Relaxed surfaces of AlTaNb6 (Cmmm)

Miller indices refer to the conventional cell with roughly a = 9.3 Å, b = 6.6 Å, c = 4.7 Å. A slab's termination, or an adsorbate's site, needn't be the most stable one. Unless it was free, the lattice is the bulk crystal's, which may come from another functional.

A (100) slab (2 Al, 12 Nb and 2 Ta atoms), relaxed in RPBE with the first 8 atoms held:
16
Lattice="4.6662 0 0 0 6.6637 0 0 0 21.9806" pbc="T T F"
Nb 2.333 0 6.279
Nb 0 1.629 6.361
Nb 2.333 3.332 6.447
Nb 0 5.034 6.361
Ta 0 0 8.605
Nb 2.333 1.59 8.605
Al 0 3.332 8.605
Nb 2.333 5.074 8.605
Nb 0 1.687 10.944
Nb 2.333 3.332 10.852
Nb 0 4.977 10.944
Nb 2.333 0 11.053
Al 0 0 13.224
Nb 2.333 1.77 13.156
Ta 0 3.332 13.184
Nb 2.333 4.893 13.156

A (100) slab with CO added as an adsorbate (4 Al, 1 C, 24 Nb, 1 O and 4 Ta atoms), relaxed in RPBE with the first 16 atoms held:
34
Lattice="4.6662 6.6637 0 -4.6662 6.6637 0 0 0 21.9806" pbc="T T F"
Al 0 0 6.246
Al 0 6.664 6.246
Ta 0 3.332 6.297
Nb -2.333 4.899 6.328
Nb 2.333 4.899 6.328
Nb -2.333 8.428 6.328
Nb 2.333 8.428 6.328
Ta 0 9.996 6.297
Nb 0 1.666 8.538
Nb 0 4.998 8.538
Nb -2.333 6.664 8.471
Nb 2.333 6.664 8.471
Nb 0 8.33 8.538
Nb 0 11.661 8.538
Nb -2.333 3.332 8.605
Nb 2.333 3.332 8.605
Al 0 3.329 10.852
Nb -2.333 5.047 10.898
Nb 2.345 5.042 10.887
Ta 0 6.664 10.893
Ta 4.66 6.664 10.906
Nb -2.333 8.28 10.898
Nb 2.345 8.285 10.887
Al 0 9.998 10.852
Nb -2.282 3.342 13.027
Nb -2.282 9.986 13.027
Nb -0.048 1.673 13.152
Nb 0.022 5 13.154
Nb 2.375 6.664 13.207
Nb 0.022 8.327 13.154
Nb -0.048 11.654 13.152
Nb -2.432 6.664 13.276
C -0.753 6.664 14.44
O 0.555 6.664 14.707

A (100) slab with CO added as an adsorbate (4 Al, 1 C, 24 Nb, 1 O and 4 Ta atoms), relaxed in RPBE with the first 16 atoms held:
34
Lattice="4.6662 6.6637 0 -4.6662 6.6637 0 0 0 21.9806" pbc="T T F"
Nb -2.333 6.664 6.279
Nb 2.333 6.664 6.279
Nb 0 1.629 6.361
Nb -2.333 3.332 6.447
Nb 2.333 3.332 6.447
Nb 0 5.034 6.361
Nb 0 8.293 6.361
Nb 0 11.698 6.361
Ta 0 0 8.605
Al 0 3.332 8.605
Nb -2.333 5.074 8.605
Nb 2.333 5.074 8.605
Ta 0 6.664 8.605
Nb -2.333 8.254 8.605
Nb 2.333 8.254 8.605
Al 0 9.996 8.605
Nb -2.327 3.332 10.888
Nb 2.327 3.332 10.89
Nb -0.012 1.698 10.96
Nb -0.012 4.965 10.96
Nb -2.338 6.648 11.006
Nb 2.328 6.68 11.006
Nb 0.01 8.359 10.955
Nb 0.01 11.632 10.955
Nb -2.37 4.991 13.133
Nb 2.296 8.336 13.132
Al -0.007 0.024 13.22
Nb 2.335 4.98 13.228
Al -0.007 6.639 13.22
Nb -2.331 8.347 13.228
Ta 0.022 9.995 13.211
Ta -0.04 3.332 13.315
C 1.615 3.332 14.519
O -1.702 9.996 14.704
